Relaxed surfaces of BeZn2S3 (Cc)

Miller indices refer to the conventional cell with roughly a = 6.4 Å, b = 11.0 Å, c = 6.4 Å, beta = 109.5°. A slab's termination, or an adsorbate's site, needn't be the most stable one. Unless it was free, the lattice is the bulk crystal's, which may come from another functional.

A (010) slab (4 Be, 12 S and 8 Zn atoms), relaxed in r2SCAN+rVV10:
24
Lattice="6.3365 0 0 2.0721 6.0028 0 0 0 23.4085" pbc="T T F"
S 6.19 2.319 6.901
S 4.232 5.115 6.954
Zn 0.231 0.167 7.474
Be 4.439 3.167 7.471
S 3.171 2.264 8.791
Zn 7.3 2.96 8.82
Zn 5.179 5.946 8.892
S 7.372 5.246 9.127
S 6.292 2.08 10.756
Zn 4.15 2.973 10.796
S 4.056 5.306 10.872
Be 8.344 5.97 10.866
S 7.224 5.306 12.537
Be 5.175 5.97 12.542
Zn 7.318 2.973 12.613
S 3.124 2.08 12.652
S 4.204 5.246 14.281
Zn 8.347 5.946 14.516
S 6.339 2.264 14.617
Zn 4.132 2.96 14.588
Zn 3.4 0.167 15.934
Be 1.271 3.167 15.938
S 3.022 2.319 16.508
S 7.401 5.115 16.455

A (101) slab (12 Be, 36 S and 24 Zn atoms), relaxed in r2SCAN+rVV10 with the first 24 atoms held:
72
Lattice="10.3314 0 0 0 11.0534 0 0 0 23.3872" pbc="T T F"
S 9.013 0.792 10.652
S 3.847 4.734 10.652
Zn 10.326 2.71 10.776
Zn 5.16 2.817 10.776
Be 5.16 6.402 10.759
Zn 0.007 6.462 10.767
S 3.966 8.14 10.782
S 9.131 8.44 10.782
Zn 5.173 10.118 10.767
Be 10.326 10.179 10.759
S 3.814 0.933 10.895
S 8.98 4.594 10.895
S 6.426 6.319 12.492
S 1.26 10.261 12.492
Be 2.573 0.875 12.6
Zn 7.751 0.935 12.608
S 1.378 2.613 12.622
S 6.544 2.914 12.622
Zn 2.586 4.592 12.608
Be 7.739 4.652 12.6
Zn 7.739 8.237 12.617
Zn 2.573 8.344 12.617
S 1.227 6.46 12.736
S 6.393 10.121 12.736
S 3.864 0.762 6.941
S 9.029 4.765 6.941
S 9.081 8.095 6.936
S 3.915 8.485 6.936
S 8.852 0.923 7.062
S 3.686 4.603 7.062
Zn 4.832 2.713 7.47
Zn 9.998 2.814 7.47
Be 10.046 6.411 7.509
Zn 4.802 6.504 7.484
Zn 9.968 10.076 7.484
Be 4.88 10.169 7.509
Be 7.76 0.886 8.848
Be 2.594 4.641 8.848
S 1.299 6.345 8.822
S 6.465 10.235 8.822
Zn 2.626 0.919 8.883
S 6.57 2.637 8.924
S 1.405 2.89 8.924
Zn 7.791 4.607 8.883
Zn 2.626 8.274 8.851
Zn 7.792 8.306 8.851
S 6.414 6.454 9.075
S 1.249 10.126 9.075
S 3.863 0.805 14.296
S 9.029 4.722 14.296
Zn 5.189 2.708 14.546
Zn 0.023 2.819 14.546
Be 10.322 6.403 14.478
Zn 5.215 6.455 14.533
S 9.141 8.161 14.476
S 3.975 8.419 14.476
Zn 0.05 10.125 14.533
Be 5.156 10.177 14.478
S 8.987 0.936 14.579
S 3.821 4.591 14.579
Be 7.378 0.92 15.837
Be 2.212 4.607 15.837
Zn 2.281 0.952 15.932
Zn 7.447 4.575 15.932
Zn 2.229 8.246 15.922
Zn 7.395 8.334 15.922
S 1.154 6.289 16.22
S 6.319 10.291 16.22
S 6.482 2.609 16.461
S 1.317 2.917 16.461
S 6.365 6.444 16.547
S 1.199 10.136 16.547

A (33-1) slab (12 Be, 36 S and 24 Zn atoms), relaxed in r2SCAN+rVV10 with the first 24 atoms held:
72
Lattice="6.3739 0 0 0.0735 17.9695 0 0 0 23.3613" pbc="T T F"
S 2.364 15.653 10.641
S 0.187 0.853 10.671
Be 0.245 2.999 10.75
S 4.671 3.847 10.799
Be 4.587 5.993 10.797
S 2.588 6.668 10.791
Zn 2.476 8.975 10.808
Zn 0.337 11.97 10.775
Zn 4.574 14.965 10.761
Zn 2.42 17.96 10.755
S 0.261 9.657 10.885
S 4.503 12.652 10.874
S 1.261 3.661 12.476
S 5.531 6.83 12.506
Zn 3.471 2.972 12.597
Zn 1.316 5.967 12.59
Be 5.589 8.976 12.586
S 3.641 9.824 12.635
Be 3.557 11.97 12.632
S 1.558 12.644 12.626
Zn 1.446 14.951 12.644
Zn 5.681 17.946 12.611
S 3.399 0.66 12.709
S 5.605 15.634 12.721
S 4.369 3.746 6.832
S 2.229 6.937 6.944
S 4.737 12.619 6.972
S 0.108 0.599 7.076
S 0.389 9.859 7.07
S 2.339 15.532 7.079
Zn 4.157 5.892 7.441
Zn 6.297 2.797 7.472
Be 2.093 8.873 7.527
Zn 4.402 14.767 7.522
Zn 2.202 17.718 7.532
Be 0.116 11.816 7.557
S 3.413 9.707 8.824
Zn 3.51 12.011 8.835
Be 5.628 0.012 8.891
S 3.624 0.711 8.94
Zn 3.528 3.039 8.878
Zn 1.368 6.022 8.89
Zn 5.619 9.004 8.881
S 1.325 12.835 8.854
Be 1.378 14.979 8.852
S 1.3 3.697 9.037
S 5.796 15.833 8.972
S 5.538 6.7 9.054
S 0.268 9.653 14.304
S 4.527 12.82 14.325
S 0.437 0.645 14.47
Zn 0.363 2.944 14.527
S 4.529 3.647 14.542
Zn 4.626 5.957 14.521
S 2.411 6.664 14.53
Zn 2.487 8.994 14.533
Zn 0.324 11.971 14.515
Be 4.567 14.967 14.486
S 2.603 15.818 14.474
Be 2.514 17.966 14.511
Be 3.188 2.801 15.813
Be 1.197 5.719 15.861
Zn 5.421 8.665 15.941
Zn 3.278 11.773 15.915
Zn 1.136 14.778 15.876
Zn 5.311 17.738 15.856
S 3.294 0.818 16.241
S 5.44 15.547 16.293
S 1.5 3.774 16.351
S 5.802 6.512 16.439
S 3.479 9.624 16.53
S 1.293 12.633 16.506

A (22-1) slab (8 Be, 24 S and 16 Zn atoms), relaxed in r2SCAN+rVV10 with the first 18 atoms held:
48
Lattice="6.3739 0 0 1.1035 12.1324 0 0 0 24.5727" pbc="T T F"
S 0.187 0.651 10.622
Zn 3.45 11.918 10.575
Be 6.619 2.76 11.025
S 4.671 3.591 11.202
Be 4.587 5.713 11.524
S 2.588 6.38 11.62
Zn 2.476 8.658 11.986
S 6.635 9.321 12.166
Zn 6.711 11.624 12.407
S 3.399 0.151 12.607
Zn 3.471 2.454 12.846
S 1.261 3.153 12.831
Zn 1.316 5.416 13.293
S 5.531 6.281 13.341
Be 5.589 8.39 13.744
S 3.641 9.221 13.92
Be 3.557 11.343 14.242
S 1.558 12.011 14.338
S 6.429 0.928 6.942
S 4.317 4.081 7.245
Zn 2.062 0.752 7.61
Zn 6.237 3.075 7.74
S 2.217 7.183 7.823
Zn 4.163 6.135 8.193
S 6.759 10.051 8.372
Be 2.078 9.009 8.683
Be 6.825 12.076 8.762
S 3.727 0.79 8.951
Zn 3.552 3.158 9.241
S 1.284 3.686 9.395
Zn 1.377 6.036 9.67
S 5.542 6.677 9.89
Zn 5.639 9.004 10.108
S 3.409 9.68 10.063
Zn 0.36 2.138 14.791
S 4.537 2.857 14.838
Zn 4.595 5.152 15.25
S 2.399 5.869 15.278
S 6.611 8.746 15.557
Zn 6.326 10.973 15.622
Zn 2.517 8.218 15.845
Be 3.197 1.829 15.976
S 4.383 11.94 16.081
Be 1.209 4.73 16.467
S 1.524 2.718 16.663
Zn 5.253 7.589 17.129
S 5.816 5.388 17.162
S 3.435 8.553 17.809
